Relaxed structures from a DFT study of an N vacancy near the interface of Si3N4 on the polar faces of Al0.25Ga0.75N

They can include metastable forms and reference structures, such as a clean host or a free molecule. Learned potentials proposed many of the starting structures, and made any amorphous part.

A periodic cell (Al40Ga110H42N291Si100, charge -1), relaxed in HSE06:
583
Lattice="11.0371 11.4701 0 -11.9201 11.4701 0 -0.3003 -0.2072 23.7841" pbc="T T T"
H 7.257 10.335 0.024
H -4.029 10.355 0.06
N 0.061 6.627 0.518
N 9.756 12.679 0.466
N -0.415 18.081 0.53
N -2.799 15.851 0.588
N -2.312 4.425 0.675
N 3.282 5.726 0.741
N 0.74 3.549 0.837
N 2.132 8.903 0.834
N -7.184 11.071 0.779
N 4.294 11.104 0.764
N -4.969 13.476 0.824
N 6.546 13.464 0.804
N -8.147 14.153 0.845
N 3.389 14.191 0.817
N 5.636 16.503 0.751
N -6.057 16.591 0.756
N -1.375 21.136 0.826
N -3.173 7.385 0.921
N -6.237 8.043 0.921
N -0.941 9.704 0.887
N 0.336 14.98 0.865
N -3.657 18.848 0.882
N 1.67 20.36 0.851
N 5.222 8.082 1.004
N 7.459 10.437 1.008
N -10.296 11.869 0.979
N 1.174 11.902 1.009
N -1.809 12.695 1.044
N 2.654 17.277 0.979
N -4.006 10.432 1.064
Ga 8.297 13.976 1.238
Al 0.401 1.675 1.346
Ga 1.821 7.044 1.275
Ga -1.343 7.883 1.341
Al 9.247 10.97 1.308
Ga -3.186 13.924 1.297
Ga -4.171 17.022 1.282
Ga -1.804 19.298 1.311
Ga -0.545 4.886 1.394
Ga -3.661 5.589 1.433
Al 0.812 10.205 1.446
Ga -5.387 11.757 1.431
Ga 6.085 11.762 1.423
Ga 2.898 12.387 1.442
Ga -6.267 14.686 1.367
Ga 5.234 14.672 1.391
Ga -1.013 16.3 1.36
Ga 1.326 18.507 1.374
Al 0.379 21.639 1.425
Ga 2.558 4.043 1.475
Ga -7.587 9.322 1.498
Ga 3.888 9.392 1.521
Al -2.242 11.009 1.49
Ga -8.566 12.325 1.461
Al -0.102 13.14 1.454
Ga 2.127 15.565 1.471
Al 4.314 17.744 1.456
Ga -4.498 8.648 1.553
Ga 6.997 8.655 1.563
Al 4.802 6.37 1.682
N -2.689 2.52 3.249
N 9.222 10.94 3.23
N 0.355 1.762 3.267
N -0.521 4.846 3.304
N 1.779 7.075 3.281
N -1.367 7.828 3.302
N -3.195 14.016 3.345
N -0.986 16.307 3.292
N -4.147 17.023 3.274
N -1.839 19.302 3.278
N 0.404 21.537 3.335
N 2.566 4.09 3.39
N -3.66 5.55 3.36
N -7.594 9.318 3.426
N 3.892 9.341 3.441
N 0.858 10.06 3.353
N -2.277 10.88 3.385
N -5.41 11.672 3.39
N 6.083 11.681 3.374
N -8.443 12.422 3.401
N 3.056 12.433 3.393
N -0.049 13.235 3.379
N -6.296 14.803 3.35
N 5.214 14.797 3.354
N 2.132 15.532 3.42
N 4.379 17.801 3.379
N 1.275 18.579 3.375
N 4.777 6.352 3.497
N -4.543 8.604 3.465
N 6.937 8.623 3.468
Ga -2.288 4.292 3.946
Ga -10.249 11.906 3.918
Ga 1.25 11.917 3.943
Ga -1.842 12.725 3.909
Ga 9.651 12.714 3.935
Ga -4.954 13.488 3.948
Ga 6.55 13.492 3.923
Ga -2.759 15.774 3.941
Al 2.592 17.302 3.919
Ga -3.609 18.79 3.949
Ga -1.39 21.103 3.924
Ga 0.786 3.521 3.962
Al 3.015 5.824 4.013
Ga -0.023 6.602 3.968
Ga -3.153 7.343 3.979
Al -6.272 8.076 4.02
Al 2.14 8.845 3.987
Ga -0.933 9.632 3.979
Ga -4.051 10.424 4.017
Ga 7.453 10.446 3.974
Ga -7.142 11.137 4.046
Ga 4.342 11.167 4.05
Ga -8.026 14.222 3.991
Ga 3.454 14.234 3.996
Ga 0.355 15.003 3.986
Al -5.832 16.511 3.985
Al 5.639 16.53 3.973
Ga -0.495 18.063 3.976
Al 1.685 20.316 3.999
Al 5.212 8.124 4.064
N -1.386 1.226 5.888
N 0.772 3.541 5.913
N -2.229 4.3 5.896
N 2.983 5.836 5.893
N -0.021 6.555 5.922
N -3.145 7.358 5.917
N -6.294 8.128 5.901
N 5.192 8.137 5.925
N -9.323 8.85 5.901
N 2.165 8.831 5.892
N -0.937 9.639 5.921
N 7.421 10.458 5.924
N -10.238 11.926 5.892
N 1.26 11.92 5.917
N -1.833 12.701 5.904
N -4.961 13.426 5.926
N 6.544 13.429 5.898
N -8.043 14.223 5.931
N 3.451 14.223 5.938
N 0.329 15.028 5.942
N -2.681 15.789 5.904
N -5.818 16.511 5.866
N 5.662 16.513 5.859
N 2.553 17.316 5.851
N -0.482 18.029 5.933
N -3.596 18.823 5.895
N -1.396 21.116 5.877
N -4.079 10.45 5.963
N -7.125 11.126 5.997
N 4.368 11.131 5.996
Ga -2.72 2.498 6.509
Ga 2.556 4.036 6.547
Al -0.498 4.8 6.516
Ga -3.61 5.557 6.496
Ga 4.777 6.32 6.53
Al 1.711 7.094 6.516
Ga -1.368 7.865 6.538
Ga -4.511 8.639 6.517
Ga 6.986 8.645 6.51
Al -7.594 9.361 6.53
Al 3.889 9.369 6.533
Ga -10.657 10.139 6.546
Ga -2.274 10.923 6.539
Ga 9.21 10.915 6.543
Al 6.106 11.685 6.536
Ga -0.067 13.208 6.546
Ga -3.168 13.971 6.498
Ga -6.265 14.726 6.546
Ga 5.224 14.73 6.533
Ga 2.122 15.526 6.527
Al -0.949 16.276 6.526
Ga -4.051 17.03 6.508
Ga 4.325 17.789 6.516
Al 1.27 18.561 6.487
Ga -1.817 19.336 6.525
Ga 0.377 1.732 6.555
Ga 0.834 10.14 6.559
Al -5.389 11.682 6.552
Ga -8.478 12.429 6.567
Ga 3.01 12.438 6.575
N -2.721 2.498 8.45
N -0.489 4.786 8.411
N -3.654 5.549 8.43
N 1.72 7.089 8.392
N -7.564 9.327 8.42
N 3.921 9.328 8.417
N 6.098 11.683 8.438
N -0.933 16.264 8.423
N -4.101 17.026 8.44
N 1.278 18.564 8.38
N 0.412 1.699 8.523
N 2.605 4.001 8.496
N -6.655 6.313 8.476
N 4.824 6.312 8.482
N -1.376 7.899 8.477
N -4.538 8.621 8.459
N 6.95 8.624 8.451
N -10.64 10.186 8.518
N 0.849 10.184 8.527
N -2.272 10.911 8.497
N 9.211 10.912 8.494
N -5.395 11.686 8.452
N -8.504 12.469 8.529
N 2.986 12.471 8.532
N -0.024 13.171 8.526
N -3.171 13.975 8.452
N -6.301 14.756 8.501
N 5.191 14.752 8.49
N 2.171 15.479 8.488
N -1.821 19.377 8.47
Ga -2.283 4.306 9.024
Al -5.375 5.031 9.049
Ga -0.046 6.595 9.029
Ga -3.17 7.354 9.017
Al -6.262 8.088 9.031
Al 5.226 8.089 9.029
Ga -2.725 15.78 9.025
Ga -0.485 18.073 9.03
Ga -3.606 18.825 9.027
Ga -1.393 1.231 9.109
Ga 0.836 3.509 9.137
Ga 3.02 5.809 9.097
Ga -9.332 8.853 9.112
Ga 2.156 8.852 9.11
Ga -4.057 10.41 9.086
Ga 7.429 10.405 9.089
Ga -7.175 11.131 9.077
Ga 4.312 11.133 9.069
Ga -1.836 12.706 9.096
Ga -4.944 13.47 9.094
Ga 6.539 13.466 9.09
Al -8.027 14.222 9.118
Al 3.457 14.229 9.103
Ga 0.4 14.986 9.126
Al -5.816 16.5 9.062
Ga 2.575 17.287 9.091
Ga -0.923 9.691 9.183
Al -10.209 11.918 9.165
Al 1.275 11.925 9.161
Ga -1.365 21.157 9.194
N -2.286 4.307 10.947
N -5.351 4.998 10.94
N -0.023 6.632 10.946
N -3.14 7.377 10.922
N -6.271 8.087 10.915
N 5.221 8.079 10.913
N -2.721 15.787 10.946
N -3.574 18.843 10.933
N 2.967 5.834 11.038
N -4.054 10.414 11.049
N 7.436 10.403 11.05
N -7.216 11.047 11.017
N 4.271 11.04 11.007
N -1.851 12.765 11.04
N -8.018 14.23 11.013
N 3.467 14.232 10.998
N -5.789 16.466 10.953
N 2.523 17.318 11.038
N -0.46 18.114 10.954
N -1.411 1.289 11.05
N 0.818 3.49 11.13
N -9.306 8.805 11.081
N 2.188 8.79 11.061
N -10.242 11.915 11.08
N 1.25 11.92 11.081
N 6.6 13.444 11.057
N -4.884 13.453 11.064
N 0.385 14.97 11.126
N -0.92 9.75 11.199
N -1.365 21.218 11.214
Ga -0.514 4.856 11.525
Ga -0.95 16.335 11.527
Al 0.353 1.699 11.647
Al -2.691 2.573 11.573
Ga -3.62 5.616 11.58
Ga -6.694 6.275 11.553
Ga 4.786 6.269 11.558
Ga -1.384 7.898 11.595
Ga -4.498 8.598 11.556
Ga 6.989 8.588 11.574
Al -7.558 9.264 11.602
Al 3.932 9.256 11.598
Ga -5.459 11.643 11.607
Ga 6.03 11.63 11.594
Al -0.086 13.179 11.631
Al -3.132 14.051 11.561
Ga -6.252 14.696 11.64
Ga 5.233 14.693 11.623
Ga -4.055 17.082 11.595
Ga -1.823 19.365 11.618
Al 1.666 7.063 11.664
Ga -2.349 11.028 11.744
Ga -8.458 12.43 11.719
Ga 3.038 12.432 11.703
Al 1.224 18.543 11.687
Ga 2.604 4.053 11.791
Ga 0.953 10.108 11.833
Ga 9.133 11.021 11.763
Ga 2.174 15.53 11.775
Ga -10.539 10.117 11.872
H 0.245 1.489 13.226
H -0.204 12.987 13.208
H -8.294 12.574 13.292
H 3.285 12.591 13.279
N -2.529 2.936 13.379
N -0.685 5.187 13.445
N -6.445 6.119 13.443
N 5.019 6.1 13.449
N -4.501 8.288 13.441
N -5.82 11.536 13.446
N 5.682 11.487 13.427
N -2.969 14.423 13.358
N -3.404 5.761 13.493
N 1.382 7.144 13.53
N -1.497 7.801 13.482
N 6.991 8.266 13.46
N -7.428 8.697 13.55
N 4.081 8.669 13.534
N -1.117 16.673 13.456
N -3.835 17.223 13.511
N -1.938 19.281 13.51
N 2.559 15.762 13.64
N 0.941 18.634 13.562
N 2.947 4.288 13.662
N 1.646 9.815 13.728
N 5.171 14.607 13.717
N -9.906 9.843 13.82
N -2.898 11.476 13.783
N 8.599 11.462 13.804
N -6.341 14.625 13.752
H -0.02 4.523 13.872
Si -2.327 4.558 13.926
H -7.224 9.63 13.943
H 4.269 9.601 13.933
H -5.372 14.898 13.949
H 6.146 14.854 13.916
Si -2.752 16.025 13.937
H -0.438 16.015 13.866
Si -3.094 7.409 13.997
Si -5.991 7.633 14.034
Si 5.499 7.604 14.045
Si -3.525 18.863 14.03
Si -0.224 6.829 14.098
Si -0.666 18.314 14.136
Si -7.377 16.136 14.225
Si 4.159 16.13 14.198
H 0.466 2.638 14.313
Si 2.404 8.321 14.277
H -2.142 10.981 14.314
H 0.089 14.146 14.25
Si 1.937 19.827 14.323
H 9.344 10.976 14.358
Si -4.51 11.218 14.498
Si 6.978 11.175 14.497
Si 5.207 12.821 14.454
Si -6.264 12.864 14.498
Si -3.042 13.202 14.534
Si 8.423 13.184 14.562
N 0.561 3.389 15.005
Si 0.98 10.586 15.016
N 0.186 14.871 14.969
Si 2.176 3.918 15.134
Si -10.572 10.61 15.126
Si 1.794 15.403 15.11
N 6.851 12.847 15.154
N -4.607 12.886 15.161
N 1.174 12.257 15.284
N -0.737 10.627 15.367
N -10.372 12.277 15.424
N -1.244 22.129 15.522
N -2.274 4.304 15.59
N -2.671 15.744 15.601
N -5.797 7.698 15.74
N -3.036 7.865 15.696
N -1.727 13.302 15.661
N -8.535 14.245 15.718
N 2.988 14.233 15.684
N -3.471 19.27 15.743
N -1.36 1.832 15.763
N -0.415 6.772 15.841
N 5.688 7.646 15.755
N -4.877 10.227 15.812
N 6.611 10.163 15.799
N -7.229 12.005 15.796
N 4.257 11.953 15.759
N 4.326 16.323 15.925
N -7.24 16.358 15.95
N -0.843 18.248 15.887
Si -0.856 3.454 16.019
N 2.819 8.032 15.956
N -8.667 8.069 16.011
Si -0.46 12.249 15.98
Si -1.221 14.92 15.99
Si 2.631 12.667 16.1
Si -0.085 0.802 16.154
H -2.44 5.09 16.203
N 1.92 5.267 16.248
Si -8.871 12.689 16.171
H -2.858 16.512 16.232
N 1.572 16.761 16.231
Si -4.451 8.625 16.286
Si 7.032 8.563 16.315
N 1.302 9.975 16.643
Si -1.696 7.571 16.718
Si 4.363 7.932 16.73
Si -7.101 7.977 16.747
N -10.226 9.996 16.754
Si -6.202 10.927 16.815
Si 5.285 10.863 16.78
Si 4.16 14.831 16.814
Si -2.164 18.964 16.814
H 6.03 13.517 16.928
Si -7.372 14.876 16.857
Si 0.465 5.757 16.992
Si -0.349 10.149 16.995
H -5.457 13.619 17.024
Si 3.066 16.887 17.036
Si 0.111 17.255 16.991
Si 3.406 5.434 17.063
Si -0.844 21.634 17.137
N 4.227 9.585 17.342
Si 2.507 9.149 17.411
N -7.249 9.621 17.369
N -0.737 15.717 17.402
N -0.421 4.214 17.463
Si -8.973 9.185 17.456
N 5.3 13.84 17.566
N -6.206 13.935 17.637
H -4.702 6.044 17.683
N -1.194 8.927 17.709
N -0.498 11.731 17.669
N 2.151 12.854 17.729
N -9.285 12.849 17.825
N -1.661 20.352 17.79
N -0.157 0.29 17.861
N -2.115 6.427 17.912
N -7.382 6.729 17.943
H -5.113 17.242 17.869
N 3.481 4.045 18.05
N 3.959 6.767 17.951
N 7.059 8.737 18.026
N -4.422 8.811 17.997
N 6.396 11.578 18.046
H -2.978 13.679 17.987
N 3.129 15.497 18.032
N -2.572 17.804 18.026
N -5.142 11.665 18.075
H 1.571 12.13 18.123
H -9.878 12.129 18.209
N 0.533 6.792 18.398
N 0.167 18.247 18.434
H 8.296 13.617 18.505
Si -3.58 5.997 18.633
N -2.139 13.681 18.558
Si 7.352 10.332 18.745
Si -4.145 10.427 18.714
Si 2.315 14.214 18.748
Si -9.134 14.22 18.844
Si -1.724 15.369 18.812
Si -1.432 3.896 18.894
Si -4.021 17.235 18.857
N -1.835 2.209 18.959
Si -1.496 12.169 18.973
Si 5.439 12.764 19.019
Si -6.128 12.872 19.11
N -3.125 4.445 19.196
Si -0.956 6.516 19.198
N -9.35 8.868 19.193
N 2.055 8.88 19.154
N -2.496 10.732 19.208
Si -1.34 17.958 19.247
Si 9.901 12.143 19.262
N -3.382 15.728 19.345
Si -1.387 9.336 19.409
N 8.97 10.658 19.354
Si -1.808 20.757 19.492
Si 6.494 8.074 19.597
Si -4.968 8.165 19.56
Si 4.151 6.353 19.694
Si 3.858 17.78 19.67
Si 1.497 7.324 19.759
N 4.556 11.371 19.812
N 1.006 14.56 19.809
Si 1.17 18.758 19.786
N 1.432 3.052 19.896
N -0.544 4.981 19.913
N -6.947 11.386 19.86
N 3.504 13.705 19.867
N -7.834 13.783 19.905
N -0.874 16.422 19.908
N 4.997 16.382 20.029
N 2.426 5.934 20.108
N -3.991 6.875 20.078
N -1.61 7.812 20.116
N -6.569 7.955 20.125
N 4.849 7.988 20.103
N -6.751 16.606 20.135
N 2.16 17.37 20.12
N 6.657 9.718 20.192
N -4.808 9.781 20.172
N 5.998 13.958 20.236
N -4.427 18.295 20.181
N -2.005 19.239 20.184
Si -4.364 4.064 20.297
N 1.709 11.819 20.314
N -0.065 9.949 20.39
Si -9.734 10.088 20.436
Si 1.691 10.098 20.397
N -9.751 11.832 20.37
N -5.479 14.019 20.402
N -0.447 21.376 20.424
Si 1.142 4.696 20.457
Si 0.778 16.155 20.487
Si 4.787 9.728 20.643
Si 3.348 12.177 20.636
N -0.929 12.558 20.611
Si -3.909 14.66 20.642
Si 4.482 14.829 20.597
Si -6.69 9.756 20.675
Si -8.113 12.258 20.666
Si -6.893 15.071 20.679
Si 0.704 13.125 20.805
Si 1.109 1.6 20.902
H -0.438 10.772 20.869
H -0.822 22.172 20.948
N -0.51 0.95 20.97
Si -2.797 7.394 21.294
Si -3.211 18.829 21.333
N 0.63 7.418 21.408
H 0.067 8.267 21.389
N 0.269 18.821 21.4
H -0.291 19.67 21.354
N 3.114 9.912 21.509
Si -2.37 13.099 21.496
N -8.345 9.873 21.558
Si -4.196 10.107 21.774
Si 7.268 10.066 21.779
N -4.145 4.345 22.037
N -3.455 11.718 22.001
N 7.928 11.734 22.023
N 0.763 4.835 22.181
N -1.945 6.04 22.196
N -3.298 8.724 22.183
N 8.227 8.735 22.202
N 4.05 15.111 22.239
N 0.395 16.283 22.204
N -2.356 17.469 22.188
N 5.525 10.129 22.265
N -5.937 10.167 22.27
H 7.115 12.289 22.303
N 3.655 12.417 22.308
N 1.256 13.73 22.35
N -7.773 15.177 22.273
Si -1.681 1.254 22.362
N 1.549 2.224 22.445
N -1.401 3.043 22.38
H -6.052 6.148 22.384
H -4.226 12.244 22.427
N -7.873 12.424 22.352
N -1.633 14.448 22.407
Si -0.192 6.248 22.469
H 4.521 6.328 22.488
Si -0.592 17.675 22.488
Si -2.873 15.761 22.563
Si -2.542 4.422 22.685
Si -7.43 10.826 22.812
Si 4.047 10.829 22.791
Si 5.297 16.23 22.776
Si 0.317 3.356 22.888
Si -8.639 13.817 22.912
Si 2.981 13.868 22.878
Si 0.003 14.774 22.924
Si 4.296 5.096 23.252
H 1.904 8.753 23.599
H 1.443 20.144 23.615
H -1.728 20.909 23.588
H -3.526 7.363 23.697
H -6.505 7.894 23.686
H -1.339 9.552 23.653
H -3.996 18.883 23.667
H 4.939 7.853 23.768
